Relaxed point defects in Na2RuO3 (C2/c)

Each is one defect in a periodic cell, named by the atoms that it adds and removes. Nearby atoms may have rearranged, and its site needn't be the most stable one. Unless it was free, the lattice is the bulk crystal's, which may come from another functional.

One interstitial He atom (HeNa16O24Ru8), relaxed in r2SCAN with the lattice free:
49
Lattice="-2.6802 -4.6425 -0.0026 -10.8671 0.0849 0 -19.911 0.1496 -10.5952" pbc="T T T"
Na -29.48 -3.583 -10.56
Na -26.673 -2.209 -10.559
O -22.365 -3.755 -9.084
O -27.793 -3.72 -9.06
O -24.819 -1.973 -9.089
O -19.383 -2.012 -9.081
O -22.16 -0.776 -9.092
O -27.592 -0.739 -9.024
Na -25.797 -3.679 -7.978
Na -20.374 -3.712 -7.974
Ru -17.682 -2.181 -7.966
Ru -23.114 -2.134 -7.994
Ru -25.808 -0.583 -7.972
Ru -20.377 -0.617 -7.988
O -18.371 -3.689 -6.892
O -23.798 -3.633 -6.912
O -21.338 -1.961 -6.911
O -15.895 -2.02 -6.89
O -18.679 -0.775 -6.878
O -24.095 -0.742 -6.886
Na -22.127 -3.755 -5.345
Na -16.687 -3.803 -5.341
Na -19.481 -2.185 -5.343
Na -14.045 -2.229 -5.345
Na -11.41 -0.662 -5.343
Na -16.839 -0.62 -5.341
O -9.435 -3.686 -3.827
O -14.867 -3.648 -3.825
O -17.626 -2.395 -3.804
O -12.212 -2.438 -3.808
O -9.725 -0.774 -3.803
O -15.142 -0.742 -3.81
Ru -13.163 -3.789 -2.719
Ru -7.718 -3.84 -2.725
Ru -10.423 -2.279 -2.725
Ru -15.841 -2.235 -2.721
Na -13.164 -0.694 -2.706
Na -7.731 -0.742 -2.731
O -5.683 -0.709 -1.654
O -5.939 -3.668 -1.615
O -11.402 -3.602 -1.632
O -8.74 -2.488 -1.636
O -14.148 -2.405 -1.61
O -11.169 -0.655 -1.629
He -7.689 -0.747 -0.688
Na -12.265 -2.222 -0.071
Na -4.045 -0.733 -0.081
Na -4.146 -3.886 -0.038
Na -9.568 -0.629 -0.035
